Relaxed point defects in Sr4As2O (I4/mmm)

Each is one defect in a periodic cell, named by the atoms that it adds and removes. Nearby atoms may have rearranged, and its site needn't be the most stable one. Unless it was free, the lattice is the bulk crystal's, which may come from another functional.

One interstitial Sr atom (As16O8Sr33, charge +2), relaxed in r2SCAN+rVV10:
57
Lattice="-9.6542 0 0 0 -9.6542 0 -4.8271 -4.8271 16.2842" pbc="T T T"
O -9.623 -4.81 0.016
Sr -7.177 -4.818 0.027
O -4.731 -4.81 0.023
O -9.59 -9.637 0.06
O -4.768 -9.637 0.079
As -2.347 -7.248 2.142
As -2.349 -2.377 2.142
As -7.177 -7.236 2.244
As -7.171 -2.38 2.239
Sr -10.072 -4.823 2.606
Sr -4.279 -4.805 2.606
Sr -9.653 -9.628 2.736
Sr -4.704 -9.642 2.734
Sr -7.176 -4.808 4.012
Sr -2.371 -7.298 5.317
Sr -2.333 -2.33 5.314
Sr -7.165 -7.708 5.441
Sr -7.194 -1.915 5.439
As -9.598 -4.803 5.801
As -4.759 -4.824 5.807
As -9.612 -9.638 5.9
As -4.742 -9.643 5.9
O -2.351 -7.224 7.93
O -12.002 -2.402 7.939
O -7.176 -12.02 8.008
O -7.175 -7.258 8.021
Sr -12.009 -4.812 8.045
Sr -7.173 -4.812 8.026
Sr -12 -9.64 8.133
Sr -9.597 -7.214 8.082
Sr -4.756 -7.227 8.116
Sr -9.596 -2.408 8.114
Sr -4.755 -2.403 8.081
Sr -7.182 -9.639 8.405
As -9.642 -9.628 10.321
As -4.715 -9.647 10.326
As -9.595 -4.813 10.275
As -4.759 -4.808 10.283
Sr -12.019 -12.081 10.943
Sr -11.991 -7.198 10.946
Sr -7.161 -12.147 10.957
Sr -7.19 -7.131 10.954
Sr -9.684 -9.653 13.373
Sr -4.671 -9.623 13.378
Sr -9.61 -4.803 13.396
Sr -4.746 -4.824 13.402
As -7.184 -12.105 14.01
As -7.183 -7.177 14.008
As -12.002 -12.051 14.052
As -12.004 -7.226 14.052
Sr -7.178 -9.63 15.92
Sr -14.418 -12.057 16.228
Sr -9.592 -12.056 16.246
Sr -14.404 -7.219 16.249
Sr -9.603 -7.217 16.235
Sr -7.179 -4.816 16.203
Sr -12.006 -14.456 16.281

One interstitial Sr atom (As16O8Sr33, charge +1, atomic moments summing to 0.3 μB), relaxed in r2SCAN+rVV10:
57
Lattice="-9.6542 0 0 0 -9.6542 0 -4.8271 -4.8271 16.2842" pbc="T T T"
O -9.585 -9.635 0.003
Sr -7.178 -9.637 0.006
O -4.773 -9.639 0.023
Sr -7.178 -4.811 0.056
As -2.345 -7.273 2.124
As -2.348 -2.345 2.128
As -7.162 -7.241 2.229
As -7.192 -2.378 2.226
Sr -4.26 -4.827 2.649
Sr -10.095 -4.795 2.652
Sr -9.619 -9.639 2.76
Sr -4.736 -9.635 2.756
Sr -7.177 -4.81 4.016
Sr -2.361 -7.249 5.294
Sr -2.337 -2.378 5.295
Sr -7.154 -7.72 5.4
Sr -7.203 -1.906 5.401
As -9.596 -4.796 5.818
As -4.764 -4.833 5.821
As -9.634 -9.638 5.917
As -4.726 -9.643 5.912
O -12.002 -7.22 8.001
Sr -12.003 -4.813 8.034
Sr -7.175 -4.813 7.993
O -12.004 -2.407 8
O -7.177 -12.02 8.066
Sr -12.002 -9.64 8.118
O -7.175 -7.258 8.067
Sr -9.592 -7.217 8.075
Sr -4.758 -7.222 8.097
Sr -9.594 -2.404 8.097
Sr -4.76 -2.405 8.073
Sr -7.178 -9.639 8.405
As -9.636 -9.633 10.325
As -4.714 -9.645 10.33
As -9.594 -4.811 10.287
As -4.759 -4.809 10.289
Sr -7.169 -12.156 10.943
Sr -12.012 -12.079 10.926
Sr -11.994 -7.196 10.926
Sr -7.183 -7.121 10.943
Sr -9.692 -9.643 13.386
Sr -4.666 -9.636 13.39
Sr -9.617 -4.812 13.415
Sr -4.739 -4.814 13.42
As -12.003 -12.051 14.042
As -7.181 -12.097 13.999
As -12.004 -7.226 14.042
As -7.186 -7.182 14
Sr -7.178 -9.637 15.923
Sr -14.413 -12.053 16.246
Sr -9.596 -12.055 16.245
Sr -14.412 -7.22 16.243
Sr -9.6 -7.222 16.249
Sr -7.179 -4.81 16.208
O -14.45 -9.637 16.254
O -9.559 -9.638 16.265

O in place of one As atom (As15O9Sr32, charge +1), relaxed in r2SCAN+rVV10:
56
Lattice="-9.6542 0 0 0 -9.6542 0 -4.8271 -4.8271 16.2842" pbc="T T T"
Sr -2.409 -9.654 0.008
Sr -4.825 -7.252 0.014
Sr -9.655 -7.244 0.007
Sr -7.253 -4.826 0.015
O -4.827 -4.826 0.03
Sr -2.402 -4.826 0.012
Sr -4.825 -2.402 0.016
Sr -7.243 0.001 0
O -9.652 -9.653 0.274
As -7.248 -7.246 2.224
As -2.408 -7.244 2.226
As -7.253 -2.405 2.222
As -2.404 -2.406 2.227
Sr -9.655 -9.657 2.749
Sr -4.821 -4.83 2.737
Sr -4.827 -9.648 2.813
Sr -9.659 -4.824 2.821
Sr -7.041 -7.038 5.333
Sr -2.611 -7.041 5.318
Sr -7.033 -2.621 5.323
Sr -2.614 -2.613 5.326
As -4.826 -9.656 5.891
As -9.652 -4.826 5.889
As -4.826 -4.829 5.894
O -9.655 -9.656 6.882
O -7.231 -7.235 7.861
O -2.421 -7.233 7.86
O -7.229 -2.421 7.861
O -2.418 -2.422 7.855
Sr -9.651 -11.942 7.962
Sr -11.943 -9.655 7.967
Sr -7.365 -9.655 7.96
Sr -9.653 -7.366 7.963
Sr -4.825 -12.015 8.202
Sr -4.825 -7.298 8.199
Sr -12.009 -4.828 8.197
Sr -7.296 -4.827 8.2
As -4.83 -9.655 10.341
As -9.654 -4.826 10.342
As -4.819 -4.83 10.308
As -9.649 -9.654 10.417
Sr -12.001 -12.006 11.015
Sr -7.302 -12.004 11.013
Sr -12.005 -7.3 11.015
Sr -7.304 -7.309 11.016
Sr -4.83 -4.828 13.361
Sr -4.824 -9.657 13.486
Sr -9.654 -9.648 13.533
Sr -9.652 -4.832 13.48
As -12.079 -12.078 14.092
As -7.229 -12.081 14.086
As -12.075 -7.229 14.088
As -7.231 -7.228 14.084
O -4.828 -9.654 16.262
Sr -4.828 -7.236 16.281
O -9.654 -4.827 16.275

O in place of one Sr atom (As16O9Sr31, charge -2), relaxed in r2SCAN+rVV10:
56
Lattice="-9.6542 0 0 0 -9.6542 0 -4.8271 -4.8271 16.2842" pbc="T T T"
Sr -7.335 -9.45 0.039
Sr -2.368 -4.996 0.043
Sr -2.382 -9.54 0.096
Sr -7.329 -5.066 0.077
Sr -4.878 -2.432 0.105
Sr -4.84 -7.253 0.175
O -4.855 -9.662 0.251
O -4.849 -4.85 0.262
As -7.297 -2.413 2.234
As -2.386 -2.436 2.222
As -2.476 -7.248 2.333
As -7.17 -7.259 2.362
Sr -9.646 -9.483 2.695
Sr -9.674 -5.002 2.692
Sr -4.863 -9.684 2.845
Sr -4.82 -4.819 2.847
Sr -2.323 -2.407 5.249
Sr -7.285 -2.431 5.278
Sr -2.397 -7.266 5.383
Sr -7.237 -7.227 5.407
As -9.634 -9.693 5.946
As -9.63 -4.805 5.946
As -4.792 -9.707 5.997
As -4.805 -4.793 6.006
O -7.211 -7.243 8.028
O -2.391 -7.248 8.031
Sr -9.605 -12.076 8.193
Sr -4.787 -12.07 8.172
Sr -12.028 -9.661 8.192
Sr -7.206 -9.659 8.181
Sr -9.626 -7.245 8.217
Sr -4.801 -7.246 8.157
Sr -12.033 -4.834 8.158
Sr -7.208 -4.828 8.227
O -7.199 -12.069 8.302
O -12.02 -12.076 8.361
As -9.604 -9.614 10.359
As -4.774 -9.593 10.405
As -9.633 -4.88 10.365
As -4.784 -4.871 10.417
Sr -11.974 -12.102 10.967
Sr -7.105 -12.03 11.053
Sr -7.113 -7.256 11.115
Sr -12.175 -7.223 11.081
O -5.965 -12.003 13.261
Sr -9.729 -9.554 13.466
Sr -9.705 -4.961 13.485
Sr -4.736 -9.963 13.65
Sr -4.845 -4.464 13.667
As -11.808 -12.085 14.045
As -7.729 -12.102 14.01
As -12.014 -7.265 14.129
As -7.345 -7.266 14.143
O -4.847 -9.64 16.23
Sr -4.818 -7.251 16.209
O -4.858 -4.857 16.232

O in place of one Sr atom (As16O9Sr31, charge -4), relaxed in r2SCAN+rVV10:
56
Lattice="-9.6542 0 0 0 -9.6542 0 -4.8271 -4.8271 16.2842" pbc="T T T"
Sr -7.309 -4.908 0.034
Sr -4.886 -7.305 0.072
Sr -2.448 -4.903 0.052
O -9.707 -4.896 0.229
Sr -9.71 -2.237 0.228
Sr -7.495 -9.713 0.319
Sr -9.711 -7.572 0.389
O -9.572 -9.754 1.577
As -2.632 -2.599 2.183
As -2.59 -7.291 2.35
As -7.084 -7.123 2.257
As -7.13 -2.631 2.298
Sr -4.864 -9.782 2.843
Sr -9.715 -4.789 2.839
Sr -4.851 -4.803 2.93
Sr -10.647 -10.009 3.447
Sr -7.313 -7.332 5.237
Sr -7.301 -2.371 5.319
Sr -2.581 -7.023 5.412
As -4.979 -9.569 5.983
As -9.595 -4.972 5.995
As -5 -4.994 6.021
As -9.45 -9.591 6.154
Sr -2.446 -9.725 7.935
Sr -4.821 -2.466 8.011
O -2.459 -7.272 8.148
Sr -9.717 -2.451 8.07
Sr -9.677 -7.278 8.231
Sr -7.292 -4.883 8.177
Sr -2.446 -4.806 8.159
O -7.269 -12.107 8.287
Sr -7.242 -9.68 8.334
Sr -4.89 -7.278 8.254
O -12.1 -12.073 8.498
O -7.286 -7.274 8.537
As -4.881 -4.823 10.248
As -9.734 -9.697 10.404
As -4.809 -9.7 10.435
As -9.724 -4.855 10.432
Sr -7.271 -12.182 10.978
Sr -12.07 -11.958 10.953
Sr -12.054 -7.427 10.975
Sr -7.307 -7.201 11.051
Sr -4.531 -4.809 13.251
Sr -9.662 -9.747 13.553
Sr -4.915 -9.731 13.604
Sr -9.834 -4.84 13.604
As -12.082 -12.093 14.096
As -7.329 -12.069 14.083
As -7.325 -7.397 14.104
As -12.106 -7.324 14.074
O -4.918 -4.869 15.395
O -9.7 -9.727 16.11
Sr -7.167 -4.909 16.18
Sr -9.724 -7.312 16.279
O -9.732 -4.891 16.265

O in place of one Sr atom (As16O9Sr31, charge -3, atomic moments summing to 0.5 μB), relaxed in r2SCAN+rVV10:
56
Lattice="-9.6542 0 0 0 -9.6542 0 -4.8271 -4.8271 16.2842" pbc="T T T"
Sr -7.311 -9.475 0.076
Sr -2.368 -9.47 0.073
Sr -7.312 -5.023 0.073
Sr -2.37 -5.02 0.076
Sr -4.839 -2.42 0.086
O -4.839 -9.672 0.327
Sr -4.84 -7.247 0.316
O -4.844 -4.822 0.322
As -7.293 -2.416 2.254
As -2.385 -2.429 2.26
As -7.222 -7.247 2.361
As -2.465 -7.243 2.367
Sr -9.674 -9.477 2.714
Sr -9.668 -5.018 2.714
Sr -4.835 -9.765 2.878
Sr -4.846 -4.733 2.876
Sr -7.24 -7.252 5.402
Sr -2.444 -7.24 5.406
Sr -7.449 -2.418 5.37
Sr -2.251 -2.423 5.352
As -9.682 -9.677 5.952
As -4.832 -9.671 5.98
As -9.678 -4.816 5.951
As -4.832 -4.825 5.981
O -7.258 -7.248 7.979
O -2.425 -7.246 8.031
O -7.267 -2.42 8.036
Sr -4.846 -2.419 7.998
Sr -4.842 -7.247 8.101
O -2.43 -2.42 8.145
Sr -12.072 -9.664 8.208
Sr -7.264 -9.663 8.2
Sr -9.668 -7.247 8.157
Sr -12.073 -4.83 8.21
Sr -7.266 -4.83 8.194
Sr -9.67 -12.072 8.458
As -4.846 -9.513 10.335
As -4.851 -4.983 10.331
As -9.653 -9.548 10.382
As -9.657 -4.943 10.38
Sr -12.168 -7.249 11.064
Sr -7.164 -7.245 11.086
Sr -12.544 -12.081 11.192
Sr -6.782 -12.073 11.229
O -4.831 -12.078 12.587
Sr -9.672 -9.587 13.467
Sr -9.667 -4.904 13.464
Sr -4.828 -9.991 13.647
Sr -4.835 -4.512 13.647
As -11.568 -12.077 14.118
As -7.767 -12.072 14.129
As -12.012 -7.241 14.131
As -7.325 -7.248 14.141
Sr -4.842 -7.249 16.239
O -4.84 -9.639 16.269
O -4.84 -4.858 16.276

As in place of one O atom (As17O7Sr32, charge -1), relaxed in r2SCAN+rVV10:
56
Lattice="-9.6542 0 0 0 -9.6542 0 -4.8271 -4.8271 16.2842" pbc="T T T"
O -4.856 -4.851 0.008
Sr -6.952 -0.451 0.469
Sr -9.192 -6.954 0.594
As -2.331 -7.139 2.323
As -7.326 -2.75 2.343
As -2.468 -2.416 2.28
As -6.856 -7.438 2.384
Sr -4.891 -4.921 2.778
Sr -9.758 -9.876 2.952
Sr -4.523 -9.448 3.033
Sr -9.833 -4.547 3.011
Sr -7.341 -7.255 5.369
Sr -2.292 -7.136 5.418
Sr -2.6 -2.474 5.412
Sr -7.099 -2.4 5.36
As -4.83 -9.713 6.001
As -9.653 -9.628 5.987
As -9.68 -4.838 5.993
As -4.825 -4.799 5.958
O -7.245 -7.241 8.032
O -2.411 -7.23 8.019
Sr -9.661 -2.405 8.017
Sr -2.413 -9.641 8.101
Sr -4.829 -7.238 8.054
Sr -7.243 -4.832 8.112
O -7.247 -2.416 8.136
O -2.424 -2.411 8.113
Sr -7.246 -9.65 8.168
Sr -12.076 -4.826 8.232
Sr -4.836 -12.066 8.283
Sr -9.653 -7.236 8.252
As -9.667 -9.659 10.283
As -4.822 -9.605 10.319
As -4.841 -4.874 10.306
As -9.655 -4.805 10.311
Sr -7.392 -12.128 10.922
Sr -11.919 -11.975 10.936
Sr -12.181 -7.32 11.027
Sr -7.12 -7.208 11
Sr -9.649 -9.6 13.358
Sr -9.731 -4.932 13.445
Sr -4.582 -4.565 13.375
Sr -4.943 -9.895 13.45
As -7.457 -12.014 13.913
As -12.1 -11.855 13.938
As -7.361 -7.357 13.983
As -12.005 -7.19 14.034
O -9.655 -4.852 15.935
O -4.872 -9.706 15.953
Sr -9.976 -12.075 16.056
Sr -12.073 -9.387 16.068
Sr -5.159 -7.399 16.087
As -14.365 -14.363 16.231
Sr -7.395 -14.059 16.208
Sr -7.281 -9.957 16.208
Sr -9.376 -7.279 16.253

As in place of one Sr atom (As17O8Sr31, charge +1), relaxed in r2SCAN+rVV10:
56
Lattice="-9.6542 0 0 0 -9.6542 0 -4.8271 -4.8271 16.2842" pbc="T T T"
Sr -4.826 -7.351 0.046
Sr -7.318 -0.119 0.164
Sr -2.339 -0.119 0.18
O -4.823 -4.977 0.321
Sr -9.658 -2.408 0.307
O -4.829 -0.088 0.283
As -7.155 -2.605 2.2
As -2.501 -2.608 2.225
As -7.566 -7.379 2.325
As -2.079 -7.369 2.309
Sr -4.847 -9.982 2.843
Sr -4.828 -4.661 2.845
Sr -9.652 -4.909 2.875
As -9.672 -8.819 3.053
Sr -2.521 -7.195 5.344
Sr -7.421 -2.342 5.274
Sr -2.229 -2.332 5.277
Sr -7.13 -7.197 5.351
As -9.661 -9.356 5.599
As -4.833 -9.546 5.919
As -4.83 -4.879 5.936
As -9.665 -4.754 5.933
Sr -4.83 -2.365 7.936
O -7.278 -2.343 7.852
O -2.381 -2.343 7.851
Sr -9.655 -7.119 8.05
Sr -7.213 -9.615 8.139
Sr -2.446 -9.614 8.14
Sr -7.208 -4.763 8.092
Sr -2.452 -4.762 8.093
O -12.064 -7.193 8.164
O -7.246 -7.195 8.162
Sr -4.828 -7.197 8.233
Sr -9.656 -2.461 8.273
As -9.652 -9.621 10.231
As -4.827 -9.684 10.347
As -4.829 -4.731 10.325
As -9.654 -4.782 10.355
Sr -11.981 -7.202 10.921
Sr -7.329 -7.206 10.923
Sr -12.216 -12.086 11.075
Sr -7.09 -12.083 11.08
Sr -9.655 -9.754 13.332
Sr -4.822 -9.468 13.526
Sr -4.838 -5.098 13.478
Sr -9.657 -4.837 13.465
As -11.948 -12.123 14.129
As -7.355 -12.128 14.13
As -12.01 -7.323 14.065
As -7.304 -7.329 14.061
O -4.83 -4.914 15.865
Sr -4.824 -12.149 16.065
O -4.825 -9.665 16.152
Sr -9.652 -7.335 16.217
Sr -12.067 -9.701 16.268
Sr -7.235 -9.704 16.261

As in place of one Sr atom (As17O8Sr31, charge -1), loosely relaxed in r2SCAN+rVV10:
56
Lattice="-9.6542 0 0 0 -9.6542 0 -4.8271 -4.8271 16.2842" pbc="T T T"
Sr -2.421 -9.644 0.213
Sr -0.079 -7.33 0.194
O -0.069 -4.813 0.195
Sr -9.727 -2.303 0.291
As -7.214 -7.259 2.193
As -2.621 -7.108 2.162
As -2.628 -2.521 2.213
As -7.175 -2.402 2.186
Sr -9.875 -4.853 2.797
Sr -4.918 -9.688 2.865
Sr -4.772 -4.82 2.89
As -8.234 -9.648 3.084
Sr -2.32 -7.426 5.155
Sr -7.252 -7.376 5.293
Sr -7.296 -2.29 5.329
Sr -2.296 -2.246 5.252
As -9.644 -4.868 5.904
As -4.83 -4.888 5.936
As -9.668 -9.632 5.988
As -4.749 -9.633 5.957
O -7.235 -2.407 7.943
Sr -2.41 -4.837 8.024
Sr -4.805 -7.229 8.132
Sr -7.225 -4.829 8.082
Sr -4.813 -2.441 8.073
Sr -7.212 -9.662 8.208
Sr -9.653 -7.236 8.164
O -7.231 -7.25 8.222
O -12.053 -2.419 8.156
Sr -9.647 -2.431 8.176
Sr -12.074 -9.653 8.268
O -12.054 -7.235 8.397
As -9.61 -9.686 10.344
As -9.626 -4.798 10.35
As -4.844 -4.799 10.311
As -4.849 -9.698 10.367
Sr -7.253 -7.235 10.94
Sr -12.117 -12.155 10.974
Sr -7.22 -12.066 11.025
Sr -12.077 -7.136 10.957
Sr -9.751 -9.662 13.459
Sr -4.851 -9.622 13.47
Sr -4.987 -4.861 13.466
Sr -9.569 -4.812 13.505
As -7.285 -12.059 14.083
As -12.154 -12.019 14.066
As -12.162 -7.272 14.075
As -7.285 -7.24 14.065
O -4.912 -4.829 15.863
O -9.748 -9.649 16.065
Sr -12.16 -4.822 16.134
O -9.69 -4.823 16.132
Sr -9.7 -12.058 16.226
Sr -12.158 -9.641 16.225
Sr -7.304 -9.643 16.18
Sr -9.69 -7.24 16.213

As in place of one Sr atom (As17O8Sr31, charge -3), relaxed in r2SCAN+rVV10:
56
Lattice="-9.6542 0 0 0 -9.6542 0 -4.8271 -4.8271 16.2842" pbc="T T T"
Sr -7.27 -0.088 0.003
Sr -9.508 -7.216 0.081
Sr -4.516 -2.329 0.256
Sr -0.189 -2.211 0.491
As -2.52 -6.94 2.026
As -7.146 -7.101 2.208
As -7.038 -2.451 2.213
As -2.417 -3.351 2.397
As -2.264 -0.867 2.529
Sr -5.113 -9.491 2.843
Sr -9.57 -5.023 2.869
Sr -4.88 -4.989 2.984
Sr -2.028 -8.199 4.645
Sr -2.335 -2.385 5.233
Sr -7.33 -7.292 5.348
Sr -7.302 -2.357 5.252
As -4.806 -9.631 5.951
As -9.535 -4.82 5.951
As -4.923 -4.707 6.011
As -9.494 -9.71 6.113
Sr -4.753 -7.197 8.021
Sr -2.377 -4.85 7.979
Sr -9.61 -12.062 8.214
Sr -4.791 -12.051 8.153
Sr -12.015 -9.635 8.234
Sr -7.181 -9.635 8.245
Sr -9.634 -7.229 8.18
O -7.189 -7.219 8.236
Sr -7.201 -4.8 8.201
O -12.029 -12.075 8.27
O -7.198 -12.043 8.372
O -12.03 -7.226 8.443
As -4.774 -4.808 10.329
As -9.602 -9.63 10.375
As -4.778 -9.611 10.384
As -9.63 -4.813 10.372
Sr -12.081 -7.14 10.935
Sr -12.048 -12.115 10.968
Sr -7.195 -12.028 10.974
Sr -7.153 -7.199 10.966
Sr -9.677 -9.468 13.459
Sr -9.681 -4.866 13.51
Sr -4.782 -4.844 13.475
Sr -4.717 -9.51 13.553
As -12.082 -11.982 14.044
As -7.207 -11.957 13.978
As -12.028 -7.15 14.036
As -7.198 -7.126 14.094
O -9.636 -9.53 15.93
O -4.801 -4.757 15.871
Sr -7.195 -9.701 16.047
O -9.685 -14.398 16.064
Sr -7.217 -14.137 16.13
Sr -9.763 -11.947 16.169
O -14.417 -9.557 16.171
Sr -12.024 -9.39 16.237

As in place of one Sr atom (As17O8Sr31, charge -5), relaxed in r2SCAN+rVV10:
56
Lattice="-9.6542 0 0 0 -9.6542 0 -4.8271 -4.8271 16.2842" pbc="T T T"
O -4.829 -9.651 0.1
O -9.653 -4.836 0.094
Sr -9.657 -2.291 0.332
Sr -7.378 -9.657 0.367
Sr -2.28 -9.657 0.365
Sr -9.656 -7.384 0.388
As -6.961 -6.974 2.08
As -2.696 -6.974 2.074
As -6.984 -2.691 2.076
As -2.667 -2.687 2.08
Sr -4.829 -9.601 2.709
Sr -9.643 -4.812 2.708
Sr -4.826 -4.824 2.978
As -9.653 -9.626 3.055
Sr -1.929 -7.693 4.835
Sr -7.694 -1.929 4.832
Sr -1.955 -1.934 4.847
Sr -7.702 -7.681 4.874
As -4.833 -9.66 5.845
As -9.66 -4.837 5.844
As -4.841 -4.831 5.99
As -9.657 -9.656 6.47
Sr -4.83 -7.237 7.946
Sr -2.429 -4.834 7.947
Sr -7.235 -4.832 7.956
Sr -4.832 -2.431 7.957
Sr -9.656 -12.09 8.291
Sr -12.085 -9.658 8.305
Sr -7.229 -9.661 8.305
Sr -9.659 -7.233 8.319
O -12.092 -12.094 8.444
O -7.223 -12.095 8.457
O -12.095 -7.223 8.46
O -7.223 -7.226 8.452
As -4.829 -4.832 10.321
As -9.654 -9.681 10.425
As -4.829 -9.657 10.434
As -9.658 -4.831 10.434
Sr -12.149 -12.169 10.962
Sr -7.163 -12.164 10.968
Sr -12.178 -7.149 10.969
Sr -7.129 -7.148 10.966
Sr -9.654 -9.628 13.405
Sr -4.828 -4.814 13.507
Sr -4.83 -9.684 13.571
Sr -9.656 -4.838 13.57
As -12.113 -12.114 14.062
As -7.19 -12.115 14.069
As -12.112 -7.19 14.07
As -7.205 -7.203 14.061
O -9.655 -9.65 15.793
O -4.832 -4.827 15.813
Sr -9.658 -12.042 16.153
Sr -12.044 -9.661 16.17
Sr -7.265 -9.658 16.171
Sr -9.653 -7.263 16.191

As in place of one Sr atom (As17O8Sr31, charge -2, atomic moments summing to 0.5 μB), relaxed in r2SCAN+rVV10:
56
Lattice="-9.6542 0 0 0 -9.6542 0 -4.8271 -4.8271 16.2842" pbc="T T T"
O -4.795 -9.627 0.017
Sr -9.599 -7.269 0.14
Sr -7.262 -9.648 0.166
Sr -9.699 -2.255 0.335
As -2.506 -6.967 2.113
As -7.11 -7.097 2.194
As -7.046 -2.518 2.166
As -2.541 -2.792 2.261
As -1.604 -10.212 2.82
Sr -4.766 -9.657 2.76
Sr -9.631 -4.894 2.787
Sr -4.876 -4.866 2.928
Sr -2.209 -7.677 5.025
Sr -7.33 -7.373 5.214
Sr -7.358 -2.282 5.162
Sr -2.342 -2.289 5.304
As -4.843 -9.644 5.918
As -9.614 -4.835 5.897
As -4.876 -4.793 5.968
As -9.586 -9.666 6.08
Sr -2.406 -4.848 8.01
Sr -4.801 -7.222 8.071
Sr -7.225 -4.82 8.103
Sr -4.823 -2.42 8.101
O -12.056 -12.074 8.212
Sr -9.632 -12.068 8.212
Sr -12.05 -9.648 8.245
Sr -7.211 -9.649 8.242
Sr -9.639 -7.234 8.186
O -7.216 -7.231 8.307
O -7.223 -12.066 8.356
O -12.051 -7.243 8.35
As -4.792 -4.818 10.311
As -4.797 -9.651 10.391
As -9.643 -9.649 10.363
As -9.656 -4.823 10.366
Sr -12.1 -12.114 10.939
Sr -12.065 -7.183 10.932
Sr -7.169 -12.093 10.959
Sr -7.19 -7.184 10.953
Sr -9.666 -9.652 13.427
Sr -4.759 -9.561 13.522
Sr -9.695 -4.788 13.473
Sr -4.719 -4.844 13.464
As -7.213 -12.031 14.041
As -12.048 -12.043 14.054
As -12.039 -7.179 14.066
As -7.191 -7.173 14.07
O -4.764 -4.784 15.847
O -9.631 -9.618 15.944
Sr -7.212 -9.655 16.114
Sr -7.169 -14.359 16.18
Sr -9.671 -12.009 16.245
Sr -12.039 -9.576 16.234
Sr -9.619 -7.23 16.199
O -14.447 -9.596 16.279

As in place of one Sr atom (As17O8Sr31, charge -4, atomic moments summing to 0.4 μB), relaxed in r2SCAN+rVV10:
56
Lattice="-9.6542 0 0 0 -9.6542 0 -4.8271 -4.8271 16.2842" pbc="T T T"
O -4.83 -9.656 0.043
O -9.655 -4.841 0.039
Sr -9.655 -2.346 0.212
Sr -7.325 -9.659 0.256
Sr -2.336 -9.66 0.253
Sr -9.655 -7.333 0.291
As -7.003 -7.024 2.081
As -2.653 -7.024 2.068
As -7.03 -2.648 2.067
As -2.624 -2.646 2.07
Sr -4.832 -9.604 2.716
Sr -9.651 -4.8 2.715
Sr -4.828 -4.832 2.941
As -9.645 -9.631 3.57
Sr -2.035 -7.593 4.925
Sr -7.595 -2.033 4.92
Sr -2.057 -2.031 4.95
Sr -7.607 -7.582 4.956
As -4.828 -9.656 5.855
As -9.658 -4.83 5.855
As -4.836 -4.824 5.964
As -9.651 -9.646 6.404
Sr -4.827 -7.228 7.968
Sr -7.228 -4.827 7.98
Sr -2.432 -4.831 7.972
Sr -4.831 -2.431 7.984
Sr -9.655 -12.094 8.283
Sr -12.091 -9.655 8.3
Sr -7.219 -9.657 8.3
Sr -9.657 -7.222 8.316
O -12.088 -12.089 8.417
O -7.226 -12.088 8.431
O -12.09 -7.223 8.434
O -7.223 -7.224 8.418
As -4.83 -4.83 10.323
As -9.655 -9.673 10.392
As -4.829 -9.656 10.403
As -9.659 -4.827 10.403
Sr -12.143 -12.165 10.948
Sr -7.129 -7.152 10.946
Sr -7.168 -12.159 10.95
Sr -12.179 -7.15 10.953
Sr -9.657 -9.627 13.391
Sr -4.827 -9.695 13.526
Sr -9.658 -4.845 13.527
Sr -4.827 -4.808 13.524
As -12.112 -12.114 14.057
As -7.193 -12.114 14.068
As -12.107 -7.199 14.067
As -7.206 -7.206 14.064
O -9.656 -9.653 15.801
O -4.832 -4.83 15.913
Sr -9.66 -12.043 16.144
Sr -12.042 -9.669 16.164
Sr -7.269 -9.665 16.163
Sr -9.656 -7.27 16.184

Sr in place of one O atom (As16O7Sr33, charge +2), relaxed in r2SCAN+rVV10:
56
Lattice="-9.6542 0 0 0 -9.6542 0 -4.8271 -4.8271 16.2842" pbc="T T T"
Sr -4.832 -7.268 0.036
Sr -7.223 -4.868 0.038
Sr -2.422 -4.864 0.104
Sr -4.811 -2.45 0.089
Sr -7.226 -0.041 0.063
Sr -9.643 -2.463 0.396
As -7.248 -7.278 2.239
As -2.404 -7.278 2.249
As -7.179 -2.462 2.275
As -2.452 -2.425 2.281
Sr -4.78 -9.681 2.883
Sr -9.619 -4.981 2.939
Sr -4.86 -4.872 2.888
Sr -9.712 -9.573 3.047
Sr -7.174 -7.301 5.346
Sr -2.512 -2.515 5.333
Sr -7.146 -2.424 5.317
Sr -2.481 -7.228 5.371
As -9.625 -9.655 6.029
As -4.833 -9.691 6.016
As -9.662 -4.91 5.978
As -4.827 -4.874 6.016
Sr -9.649 -2.473 7.903
Sr -12.057 -9.696 8.148
Sr -9.649 -7.27 8.125
Sr -7.236 -9.693 8.215
Sr -12.085 -4.875 8.243
Sr -7.223 -4.874 8.182
O -7.271 -12.11 8.315
Sr -4.826 -12.097 8.281
O -12.066 -7.288 8.312
Sr -4.826 -7.299 8.295
O -12.032 -2.456 8.28
O -7.237 -7.283 8.363
As -9.651 -9.662 10.389
As -9.66 -4.894 10.387
As -4.838 -4.86 10.444
As -4.797 -9.714 10.518
Sr -11.599 -12.059 10.853
Sr -7.713 -12.119 10.858
Sr -11.937 -7.36 10.968
Sr -7.367 -7.292 10.97
Sr -4.827 -12.164 12.34
Sr -4.786 -5.532 13.451
Sr -9.7 -4.906 13.533
Sr -9.611 -9.655 13.569
Sr -4.859 -9.236 13.692
As -12.018 -12.107 14.061
As -7.282 -12.051 14.062
As -12.019 -7.308 14.146
As -7.27 -7.281 14.15
O -9.65 -4.857 16.245
Sr -4.826 -12.076 16.262
O -9.648 -9.69 16.252
O -4.825 -9.653 16.262
Sr -7.248 -4.825 16.255
